Relaxed point defects in MgAgGaTe3 (I-42d)

Each is one defect in a periodic cell, named by the atoms that it adds and removes. Nearby atoms may have rearranged, and its site needn't be the most stable one. Unless it was free, the lattice is the bulk crystal's, which may come from another functional.

Ga in place of one Te atom (Ag16Ga17Mg16Te47, charge -3), loosely relaxed in r2SCAN:
96
Lattice="-12.8055 0 0 -6.4028 -12.8055 0 3.2014 3.2014 18.5431" pbc="T T T"
Mg -12.791 -12.788 0.023
Mg -15.946 -9.648 0.034
Mg -9.598 -9.616 0.036
Mg -12.801 -6.424 0.036
Mg -9.602 -3.229 0.009
Mg -3.191 -3.224 0.022
Mg -12.765 -0.073 0.037
Mg -6.352 -6.456 0.073
Te -14.467 -11.342 1.608
Te -8.076 -11.339 1.594
Te -11.104 -7.907 1.633
Te -14.472 -4.904 1.63
Te -8.063 -4.934 1.614
Te -11.052 -1.52 1.58
Te -4.71 -1.517 1.622
Te -4.682 -7.97 1.659
Ag -12.853 -9.596 3.044
Ag -12.788 -3.136 3.013
Ag -6.384 -9.688 3.117
Ag -6.387 -3.236 3.082
Ga -3.137 -6.455 3.211
Ga -9.611 -6.378 3.238
Ga -3.192 -0.001 3.191
Ga -9.828 0.223 3.39
Ga -17.895 -11.236 4.644
Te -11.152 -11.211 4.639
Te -8.048 -8.036 4.62
Te -4.747 -4.885 4.631
Te -8.049 -1.582 4.575
Te -14.439 -7.988 4.684
Te -11.148 -4.724 4.659
Te -1.658 -1.588 4.664
Ga -16.238 -9.797 5.812
Ga -3.223 -3.226 6.048
Ga -9.55 -3.122 6.049
Ga -9.594 -9.615 6.086
Ag -12.785 -6.36 6.219
Ag -6.448 -0.018 6.242
Ag -0.021 0.092 6.176
Ag -6.409 -6.46 6.281
Te -14.493 -11.052 7.617
Te -8.086 -4.677 7.641
Te -11.108 -1.627 7.606
Te -8.12 -11.089 7.721
Te -11.116 -8.102 7.654
Te -4.661 -8.101 7.67
Te -1.676 -4.668 7.667
Te -4.717 -1.71 7.657
Mg -12.814 -9.64 9.233
Mg -6.366 -9.543 9.224
Mg -9.596 -6.38 9.247
Mg -12.757 -3.15 9.203
Mg -9.547 0.05 9.2
Mg -3.214 -6.397 9.25
Mg -6.412 -3.19 9.257
Mg -3.226 -0.009 9.286
Te 1.512 1.531 10.846
Te -14.304 -7.936 10.855
Te -7.904 -7.915 10.884
Te -11.32 -4.86 10.85
Te -4.899 -4.852 10.891
Te -7.932 -1.524 10.877
Te -1.478 -1.528 10.871
Te -4.911 1.524 10.911
Ag -16 -9.614 12.309
Ag -9.607 -9.592 12.345
Ag -9.616 -3.221 12.318
Ag -3.187 -3.184 12.345
Ga -12.817 -6.402 12.423
Ga -6.4 -6.389 12.428
Ga -6.43 -0.007 12.448
Ga 0.023 0.015 12.412
Te -11.205 -7.925 13.914
Te -4.793 -7.924 13.889
Te -7.99 -4.866 13.902
Te -1.607 -4.868 13.924
Te -11.206 -1.539 13.898
Te -4.808 -1.525 13.908
Te -8.014 1.539 13.932
Te -1.581 1.525 13.886
Ga -9.581 -6.418 15.382
Ga -3.203 -6.403 15.387
Ga -9.608 -0.017 15.373
Ga -3.187 -0.007 15.389
Ag -12.794 -9.596 15.509
Ag -6.382 -9.616 15.453
Ag -12.8 -3.199 15.499
Ag -6.381 -3.214 15.483
Te -14.52 -7.928 16.949
Te -8.058 -7.938 16.926
Te -11.092 -4.883 16.93
Te -8.113 -1.555 16.921
Te -4.691 1.519 16.948
Te 1.699 1.506 16.923
Te -4.692 -4.88 16.96
Te -1.701 -1.555 16.97

Ga in place of one Te atom (Ag16Ga17Mg16Te47, charge +2, atomic moments summing to 0.6 μB), loosely relaxed in r2SCAN:
96
Lattice="-12.8055 0 0 -6.4028 -12.8055 0 3.2014 3.2014 18.5431" pbc="T T T"
Mg -6.337 -0.058 0.054
Te -14.476 -11.284 1.544
Te -8.13 -11.353 1.59
Te -11.149 -7.907 1.578
Te -14.518 -4.956 1.563
Te -8.067 -4.879 1.642
Te -11.157 -1.531 1.597
Te -4.675 -1.541 1.631
Ag -12.81 -9.596 3.044
Ag -12.869 -3.234 3.031
Ga -9.696 -6.361 3.11
Ag -6.396 -3.161 3.081
Ga -9.572 -0.042 3.064
Ga -3.231 -6.386 3.194
Ga -3.205 -0.028 3.212
Ag -6.731 -9.931 3.436
Ga -5.104 -7.916 4.175
Te -17.444 -11.241 4.637
Te -11.163 -11.214 4.62
Te -11.162 -4.777 4.617
Te -8.06 -1.564 4.616
Te -1.621 -1.575 4.644
Te -14.399 -7.987 4.67
Te -8.202 -7.941 4.677
Te -4.642 -4.613 4.681
Ga -15.899 -9.599 6.133
Ag -6.314 -6.33 6.089
Ga -9.585 -3.187 6.063
Ga -9.681 -9.659 6.162
Ga -3.148 -3.074 6.209
Ag -6.389 -0.007 6.226
Ag 0.033 0.009 6.22
Ag -12.764 -6.364 6.254
Te -8.065 -11.099 7.646
Te -4.706 -8.104 7.625
Te -8.041 -4.695 7.597
Te -11.099 -1.712 7.64
Te -14.46 -11.129 7.686
Te -11.14 -8.104 7.689
Te -14.451 -4.659 7.67
Te -4.703 -1.617 7.729
Mg -9.586 -6.364 9.243
Mg -12.82 -9.596 9.308
Mg -6.414 -9.579 9.271
Mg -3.182 -6.36 9.251
Mg -12.78 -3.174 9.294
Mg -6.412 -3.166 9.256
Mg -9.618 -0.005 9.286
Mg -3.181 0.065 9.347
Te -4.903 -4.859 10.838
Te -14.328 -7.909 10.88
Te -7.921 -7.901 10.867
Te -11.292 -4.88 10.882
Te -7.891 -1.491 10.888
Te -1.477 -1.497 10.901
Te 1.492 1.539 10.869
Te -4.912 1.565 10.931
Ag -15.993 -9.628 12.316
Ag -9.618 -9.549 12.349
Ag -9.611 -3.173 12.299
Ag -3.231 -3.169 12.287
Ga -12.817 -6.39 12.413
Ga -6.387 -6.389 12.381
Ga 0.009 0.03 12.447
Ga -6.411 0.027 12.46
Te -4.835 -7.957 13.839
Te -7.934 -4.805 13.833
Te -1.615 -4.842 13.85
Te -11.225 -7.897 13.944
Te -11.187 -1.507 13.889
Te -4.798 -1.513 13.902
Te -7.972 1.582 13.937
Te -1.577 1.599 13.883
Ga -3.211 -6.419 15.21
Ga -9.532 -6.305 15.254
Ga -9.59 0.023 15.344
Ga -3.183 0.058 15.284
Ag -12.807 -3.197 15.403
Ag -6.4 -9.561 15.499
Ag -6.354 -3.189 15.513
Ag -12.829 -9.54 15.615
Te -11.094 -4.875 16.831
Te -14.684 -7.91 16.929
Te -8.18 -7.921 16.887
Te -4.759 -5.033 16.868
Te -8.114 -1.529 16.909
Te -1.707 -1.508 16.85
Te -4.677 1.532 16.934
Te 1.668 1.497 16.898
Mg -12.1 -7.339 17.522
Mg -3.703 -2.884 18.049
Mg -6.481 -6.459 18.536
Mg -9.622 -3.221 18.501
Mg -6.426 0.008 18.52
Mg 0 -0.03 18.521
Mg 3.152 3.125 18.538

Ga in place of one Te atom (Ag16Ga17Mg16Te47, charge -2, atomic moments summing to 0.5 μB), relaxed in r2SCAN:
96
Lattice="-12.8055 0 0 -6.4028 -12.8055 0 3.2014 3.2014 18.5431" pbc="T T T"
Mg -12.799 -12.782 0.023
Mg -15.952 -9.647 0.04
Mg -9.6 -9.612 0.014
Mg -12.798 -6.414 0.031
Mg -3.194 -3.213 0.01
Mg -12.764 -0.077 0.034
Mg -6.349 -6.47 0.071
Te -14.478 -11.347 1.618
Te -8.095 -11.35 1.582
Te -11.105 -7.908 1.628
Te -14.492 -4.914 1.618
Te -8.063 -4.939 1.608
Te -11.047 -1.524 1.577
Te -4.717 -1.512 1.616
Te -4.699 -7.99 1.692
Ag -12.853 -9.597 3.042
Ag -12.785 -3.154 2.996
Ag -6.446 -9.692 3.13
Ag -6.382 -3.24 3.072
Ga -3.14 -6.456 3.219
Ga -9.613 -6.381 3.21
Ga -3.204 -0.005 3.19
Ga -9.801 0.187 3.389
Ga -17.848 -11.221 4.637
Te -11.155 -11.211 4.638
Te -8.065 -7.995 4.643
Te -4.74 -4.869 4.638
Te -11.142 -4.748 4.641
Te -8.036 -1.597 4.581
Te -1.665 -1.606 4.642
Te -14.427 -7.986 4.684
Ga -16.203 -9.776 5.838
Ga -9.553 -3.134 6.042
Ga -9.609 -9.606 6.085
Ga -3.213 -3.228 6.061
Ag -12.783 -6.361 6.223
Ag -6.447 -0.018 6.243
Ag -0.053 0.103 6.152
Ag -6.395 -6.439 6.299
Te -14.49 -11.058 7.629
Te -11.117 -1.618 7.578
Te -8.116 -11.072 7.708
Te -11.125 -8.103 7.661
Te -4.652 -8.095 7.679
Te -14.474 -4.666 7.669
Te -8.102 -4.673 7.656
Te -4.711 -1.712 7.65
Mg -12.82 -9.635 9.241
Mg -6.366 -9.537 9.231
Mg -12.753 -3.141 9.204
Mg -9.553 0.045 9.211
Mg -9.598 -6.394 9.259
Mg -3.21 -6.386 9.263
Mg -6.407 -3.19 9.257
Mg -3.218 -0.005 9.28
Te -14.294 -7.922 10.875
Te -7.904 -7.921 10.898
Te -11.32 -4.865 10.861
Te -4.905 -4.852 10.899
Te -7.912 -1.517 10.886
Te -1.475 -1.523 10.872
Te -4.91 1.524 10.907
Te 1.501 1.529 10.857
Ag -15.999 -9.614 12.31
Ag -9.607 -9.602 12.349
Ag -9.609 -3.216 12.318
Ag -3.179 -3.189 12.335
Ga -12.811 -6.396 12.432
Ga -6.399 -6.393 12.439
Ga 0.019 0.011 12.423
Ga -6.414 0 12.453
Te -11.209 -7.925 13.911
Te -4.79 -7.93 13.894
Te -7.997 -4.865 13.908
Te -1.594 -4.867 13.918
Te -11.206 -1.538 13.896
Te -4.8 -1.537 13.91
Te -8.006 1.535 13.923
Te -1.59 1.518 13.906
Ga -9.598 -6.403 15.373
Ga -3.191 -6.414 15.379
Ga -9.607 -0.015 15.369
Ga -3.196 -0.01 15.381
Ag -12.795 -9.603 15.508
Ag -6.387 -9.607 15.462
Ag -12.795 -3.196 15.496
Ag -6.38 -3.22 15.492
Te -14.513 -7.934 16.949
Te -8.085 -7.927 16.912
Te -11.095 -4.88 16.934
Te -4.677 -4.889 16.945
Te -8.112 -1.553 16.912
Te -4.678 1.515 16.937
Te 1.7 1.511 16.916
Te -1.71 -1.548 16.952
Mg -6.4 -0.03 18.541

Ga in place of one Ag atom (Ag15Ga17Mg16Te48, charge +2), relaxed in r2SCAN:
96
Lattice="-12.8055 0 0 -6.4028 -12.8055 0 3.2014 3.2014 18.5431" pbc="T T T"
Mg -6.407 0.001 0.024
Te -8.065 -11.271 1.567
Te -11.14 -7.902 1.607
Te -4.724 -7.912 1.645
Te -14.492 -4.893 1.642
Te -8.071 -4.898 1.608
Te -11.149 -1.537 1.568
Te -4.689 -1.494 1.646
Te -14.525 -11.31 1.651
Ag -12.809 -9.6 3.047
Ag -6.443 -9.584 3.056
Ga -9.602 -6.404 3.126
Ag -12.768 -3.227 3.052
Ag -6.398 -3.205 3.05
Ga -9.62 -0.093 3.116
Ga -3.194 0.094 3.114
Ga -3.2 -6.406 3.186
Te -17.615 -11.256 4.646
Te -11.139 -11.206 4.629
Te -8.039 -7.951 4.634
Te -11.167 -4.856 4.631
Te -4.698 -4.757 4.646
Te -8.071 -1.594 4.63
Te -1.597 -1.551 4.639
Te -14.507 -8.05 4.651
Ga -9.579 -9.589 6
Ga -9.621 -3.225 5.999
Ga -0.001 -0.003 6.136
Ga -16.033 -9.573 6.184
Ag -12.783 -6.504 6.234
Ag -6.422 -6.3 6.23
Ga -3.177 -3.232 6.18
Ag -6.4 0.001 6.221
Te -7.979 -11.185 7.577
Te -11.223 -1.621 7.574
Te -14.5 -11.113 7.655
Te -11.054 -8.188 7.666
Te -4.771 -8.064 7.666
Te -14.439 -4.741 7.663
Te -8.148 -4.623 7.669
Te -4.707 -1.694 7.655
Mg -12.807 -9.615 9.288
Mg -6.355 -9.603 9.322
Mg -9.605 -6.404 9.28
Mg -3.202 -6.401 9.316
Mg -12.85 -3.203 9.319
Mg -6.402 -3.188 9.288
Mg -9.609 0.045 9.327
Mg -3.195 -0.045 9.324
Te -14.285 -7.92 10.887
Te -7.907 -7.937 10.873
Te -11.305 -4.874 10.875
Te -4.927 -4.886 10.888
Te -7.909 -1.515 10.881
Te -1.493 -1.52 10.927
Te -4.897 1.514 10.876
Te 1.492 1.518 10.933
Ag -15.988 -9.589 12.341
Ag -9.608 -9.609 12.33
Ag -9.602 -3.205 12.331
Ag -3.226 -3.214 12.338
Ga -12.807 -6.388 12.463
Ga -6.412 -6.415 12.462
Ga -6.404 0.004 12.461
Ga -0.006 0.001 12.51
Te -11.206 -7.937 13.897
Te -4.806 -7.945 13.909
Te -8.006 -4.872 13.906
Te -1.6 -4.85 13.907
Te -11.201 -1.55 13.916
Te -4.811 -1.538 13.91
Te -7.992 1.546 13.912
Te -1.608 1.55 13.924
Ga -3.198 -6.402 15.347
Ga -9.61 -6.407 15.358
Ga -9.596 -0.004 15.351
Ga -3.202 -0.005 15.362
Ag -12.787 -9.604 15.492
Ag -6.403 -9.597 15.503
Ag -12.799 -3.207 15.504
Ag -6.403 -3.212 15.485
Te -14.504 -7.919 16.908
Te -8.13 -7.933 16.931
Te -11.098 -4.889 16.935
Te -4.684 -4.879 16.911
Te -8.116 -1.535 16.913
Te -1.707 -1.526 16.93
Te -4.68 1.525 16.931
Te 1.706 1.508 16.914
Mg -16.007 -9.603 18.487
Mg -12.818 -6.398 18.525
Mg -6.424 -6.376 18.486
Mg -9.62 -3.187 18.537
Mg -3.194 -3.216 18.537
Mg -6.388 -0.026 18.488
Mg 0.003 -0.005 18.521

Ga in place of one Mg atom (Ag16Ga17Mg15Te48, charge -1), relaxed in r2SCAN:
96
Lattice="-12.8055 0 0 -6.4028 -12.8055 0 3.2014 3.2014 18.5431" pbc="T T T"
Mg -9.607 -9.63 0.008
Mg -12.808 -6.377 0.029
Mg -6.424 0.006 0.03
Te -14.519 -11.283 1.614
Te -8.09 -11.33 1.626
Te -11.115 -7.904 1.613
Te -4.733 -7.883 1.623
Te -8.09 -4.904 1.602
Te -11.13 -1.491 1.602
Te -14.509 -4.932 1.656
Te -4.796 -1.426 1.728
Ag -6.405 -9.607 3.046
Ag -12.815 -3.204 3.028
Ag -12.802 -9.607 3.053
Ag -6.415 -3.229 3.073
Ga -9.6 -6.4 3.174
Ga -3.174 -6.433 3.211
Ga -9.614 0.004 3.177
Ga -3.239 0.031 3.221
Te -17.554 -11.214 4.641
Te -8.06 -7.987 4.634
Te -11.148 -4.801 4.621
Te -4.731 -4.819 4.648
Te -8.077 -1.597 4.635
Te -1.669 -1.592 4.629
Te -11.146 -11.168 4.678
Te -14.469 -8.045 4.673
Ga -15.992 -9.648 6.117
Ga -9.62 -9.555 6.105
Ga -9.612 -3.203 6.086
Ga -3.195 -3.203 6.079
Ag -12.805 -6.4 6.207
Ag -6.393 -6.408 6.234
Ag -6.412 0 6.215
Ag -0.01 -0.004 6.221
Te -8.073 -11.068 7.642
Te -4.711 -1.705 7.642
Te -14.487 -11.136 7.701
Te -11.125 -8.065 7.685
Te -4.715 -8.128 7.661
Te -14.486 -4.697 7.652
Te -8.085 -4.701 7.656
Te -11.146 -1.719 7.657
Mg -3.165 -0.001 9.235
Mg -12.789 -9.608 9.267
Mg -6.402 -9.6 9.283
Mg -9.592 -6.385 9.299
Mg -3.2 -6.41 9.259
Mg -12.812 -3.21 9.282
Mg -6.394 -3.203 9.252
Mg -9.631 -0.03 9.284
Te -4.855 1.523 10.837
Te -14.298 -7.929 10.872
Te -7.891 -7.917 10.9
Te -11.317 -4.883 10.901
Te -4.896 -4.879 10.872
Te -7.907 -1.544 10.856
Te -1.497 -1.522 10.889
Te 1.488 1.517 10.894
Ag -16.007 -9.601 12.321
Ag -9.597 -9.608 12.336
Ag -9.601 -3.206 12.329
Ag -3.195 -3.213 12.335
Ga -6.382 0.003 12.381
Ga -12.819 -6.411 12.457
Ga -6.389 -6.389 12.453
Ga -0.005 -0.001 12.463
Te -7.948 1.549 13.843
Te -11.203 -7.942 13.91
Te -4.801 -7.937 13.9
Te -7.996 -4.86 13.915
Te -1.592 -4.867 13.918
Te -11.193 -1.532 13.899
Te -4.83 -1.544 13.866
Te -1.605 1.527 13.92
Ga -9.562 0.045 15.296
Ga -3.225 -0.042 15.332
Ga -9.598 -6.406 15.362
Ga -3.199 -6.408 15.362
Ag -12.795 -9.618 15.496
Ag -6.397 -9.596 15.494
Ag -12.77 -3.208 15.496
Ag -6.394 -3.189 15.501
Te -1.753 -1.573 16.843
Te 1.764 1.537 16.831
Te -14.501 -7.919 16.924
Te -8.12 -7.939 16.932
Te -11.077 -4.882 16.94
Te -4.713 -4.91 16.928
Te -8.125 -1.51 16.911
Te -4.678 1.505 16.927
Mg -12.825 -6.373 18.54
Mg -3.211 -3.205 18.52
Mg -6.412 0.001 18.523
Ga -0.041 0.056 18.527
Mg 3.188 3.194 18.512

Ga in place of one Mg atom (Ag36Ga37Mg35Te108, charge +1), relaxed in r2SCAN:
216
Lattice="19.2083 0 0 0 19.2083 0 9.6041 9.6041 18.5431" pbc="T T T"
Mg 6.413 -0.001 0.002
Mg 12.792 0.003 0.002
Mg 3.193 3.203 0.036
Mg 9.606 3.202 0
Mg 0.002 6.424 -0.001
Mg 6.392 6.394 0
Mg 12.814 6.391 0.002
Mg 9.603 9.603 -0.001
Mg 6.393 12.816 0.001
Mg 9.602 16.006 -0.001
Mg 16.014 16.007 0.033
Ga 0.001 19.206 0.002
Te 17.609 1.439 1.57
Te 4.724 1.503 1.615
Te 11.118 1.494 1.618
Te 1.682 4.925 1.614
Te 8.09 4.911 1.613
Te 14.514 4.88 1.613
Te 4.72 7.898 1.619
Te 11.129 7.891 1.613
Te 17.523 7.9 1.615
Te 1.686 11.31 1.611
Te 8.08 11.319 1.612
Te 14.486 11.311 1.615
Te 4.698 14.329 1.613
Te 11.119 14.299 1.615
Te 17.524 14.283 1.611
Te 8.091 17.718 1.616
Te 14.489 17.712 1.612
Te 1.606 17.768 1.567
Ag 12.814 3.196 3.048
Ag 19.223 3.207 3.039
Ag 19.211 9.606 3.049
Ag 6.401 16.017 3.047
Ag 19.195 16 3.03
Ag 6.414 3.213 3.059
Ag 6.408 9.609 3.053
Ag 12.806 9.603 3.052
Ag 12.801 16.001 3.055
Ga 3.208 6.414 3.196
Ga 9.612 6.399 3.184
Ga 16.006 6.401 3.177
Ga 3.2 12.805 3.174
Ga 9.598 12.804 3.184
Ga 15.998 12.789 3.193
Ga 16.031 19.142 3.188
Ga 9.605 19.206 3.187
Ga 3.185 19.27 3.187
Te 4.743 4.801 4.641
Te 11.151 4.793 4.636
Te 17.544 4.778 4.615
Te 8.069 8.001 4.631
Te 14.465 7.997 4.633
Te 20.865 8.006 4.638
Te 4.739 11.208 4.632
Te 11.139 11.202 4.634
Te 17.549 11.198 4.639
Te 8.057 14.41 4.632
Te 14.464 14.402 4.636
Te 20.871 14.427 4.611
Te 4.694 17.607 4.597
Te 11.143 17.603 4.637
Te 8.065 20.807 4.636
Te 14.516 20.805 4.593
Te 17.567 17.581 4.654
Te 20.85 20.825 4.654
Ga 3.203 3.217 6.105
Ga 9.607 3.198 6.088
Ga 16.015 3.192 6.098
Ga 3.198 9.607 6.088
Ga 9.601 9.601 6.087
Ga 16.003 9.597 6.089
Ga 3.188 16.011 6.096
Ga 9.596 16.004 6.088
Ga 15.997 15.986 6.104
Ag 6.41 6.407 6.226
Ag 12.804 6.4 6.224
Ag 19.202 6.392 6.213
Ag 6.404 12.805 6.222
Ag 12.8 12.799 6.226
Ag 19.215 12.814 6.213
Ag 6.382 19.202 6.206
Ag 12.825 19.213 6.202
Ag 19.206 19.206 6.241
Te 14.488 4.69 7.647
Te 4.722 8.114 7.649
Te 11.125 8.112 7.648
Te 17.53 8.104 7.649
Te 4.721 14.518 7.642
Te 11.12 14.514 7.649
Te 8.073 17.509 7.645
Te 11.138 20.91 7.643
Te 8.091 4.696 7.653
Te 20.888 4.706 7.665
Te 8.084 11.097 7.651
Te 14.486 11.095 7.653
Te 20.886 11.104 7.65
Te 17.528 14.504 7.662
Te 14.487 17.5 7.654
Te 20.887 17.506 7.664
Te 4.721 20.92 7.655
Te 17.53 20.911 7.664
Mg 9.61 6.406 9.264
Mg 16.012 6.396 9.266
Mg 22.418 6.41 9.278
Mg 6.403 9.608 9.266
Mg 12.804 9.602 9.266
Mg 19.207 9.606 9.274
Mg 9.599 12.806 9.263
Mg 16 12.799 9.278
Mg 22.405 12.814 9.265
Mg 6.396 16.015 9.268
Mg 12.8 16.004 9.272
Mg 19.204 16.01 9.278
Mg 9.606 19.209 9.27
Mg 16.008 19.202 9.277
Mg 22.41 19.215 9.276
Mg 6.407 22.418 9.273
Mg 12.809 22.408 9.27
Mg 19.209 22.413 9.279
Te 7.902 7.926 10.878
Te 14.309 7.925 10.88
Te 20.711 7.927 10.893
Te 11.311 11.29 10.879
Te 17.709 11.288 10.898
Te 24.111 11.288 10.881
Te 7.894 14.326 10.881
Te 14.294 14.325 10.895
Te 20.7 14.326 10.889
Te 11.309 17.681 10.898
Te 17.716 17.692 10.896
Te 24.118 17.698 10.891
Te 7.904 20.741 10.895
Te 14.301 20.724 10.887
Te 20.703 20.73 10.889
Te 11.314 24.097 10.888
Te 17.718 24.097 10.895
Te 24.122 24.095 10.899
Ag 9.606 9.608 12.3
Ag 15.996 9.613 12.333
Ag 22.42 9.602 12.331
Ag 9.609 15.989 12.335
Ag 16.006 16.007 12.321
Ag 22.405 16.015 12.317
Ag 9.599 22.43 12.337
Ag 16.009 22.406 12.318
Ag 22.408 22.411 12.321
Ga 12.802 12.801 12.449
Ga 25.596 12.817 12.437
Ga 12.825 25.609 12.441
Ga 25.618 25.624 12.446
Ga 19.209 12.809 12.457
Ga 12.812 19.208 12.454
Ga 19.213 19.213 12.456
Ga 25.616 19.216 12.453
Ga 19.216 25.616 12.457
Te 17.608 7.947 13.905
Te 24.032 7.945 13.925
Te 11.219 7.962 13.888
Te 7.988 11.25 13.886
Te 14.384 11.268 13.931
Te 20.809 11.261 13.907
Te 11.2 14.304 13.945
Te 17.601 14.344 13.908
Te 24.005 14.348 13.9
Te 8.006 17.667 13.904
Te 14.406 17.662 13.908
Te 20.812 17.672 13.909
Te 11.204 20.748 13.9
Te 17.606 20.746 13.906
Te 24.013 20.754 13.903
Te 8.007 24.114 13.944
Te 14.409 24.069 13.905
Te 20.818 24.075 13.911
Ga 22.402 12.812 15.348
Ga 9.606 19.209 15.349
Ga 16.018 25.606 15.349
Ga 9.543 12.791 15.354
Ga 16.007 12.806 15.366
Ga 16.011 19.202 15.357
Ga 22.411 19.216 15.356
Ga 9.665 25.627 15.354
Ga 22.414 25.617 15.365
Ag 12.804 9.594 15.51
Ag 19.209 9.602 15.498
Ag 25.617 9.616 15.507
Ag 12.801 16.003 15.496
Ag 19.208 16.004 15.493
Ag 25.6 16.014 15.486
Ag 12.816 22.397 15.487
Ag 19.21 22.409 15.493
Ag 25.617 22.411 15.496
Te 17.5 11.287 16.929
Te 23.893 11.285 16.927
Te 14.486 14.303 16.931
Te 20.917 14.322 16.926
Te 27.315 14.332 16.929
Te 11.098 17.697 16.92
Te 17.495 17.681 16.929
Te 23.898 17.691 16.928
Te 14.517 20.723 16.928
Te 20.92 20.732 16.929
Te 27.32 20.719 16.922
Te 11.1 24.084 16.926
Te 17.499 24.093 16.925
Te 23.93 24.114 16.927
Te 14.524 27.13 16.929
Te 20.916 27.13 16.931
Te 11.04 11.209 16.976
Te 27.375 27.207 16.976
Mg 25.616 12.797 18.506
Mg 12.809 19.206 18.541
Mg 25.607 19.209 18.54
Mg 9.601 22.391 18.54
Mg 22.416 22.42 18.54
Mg 12.801 25.615 18.505
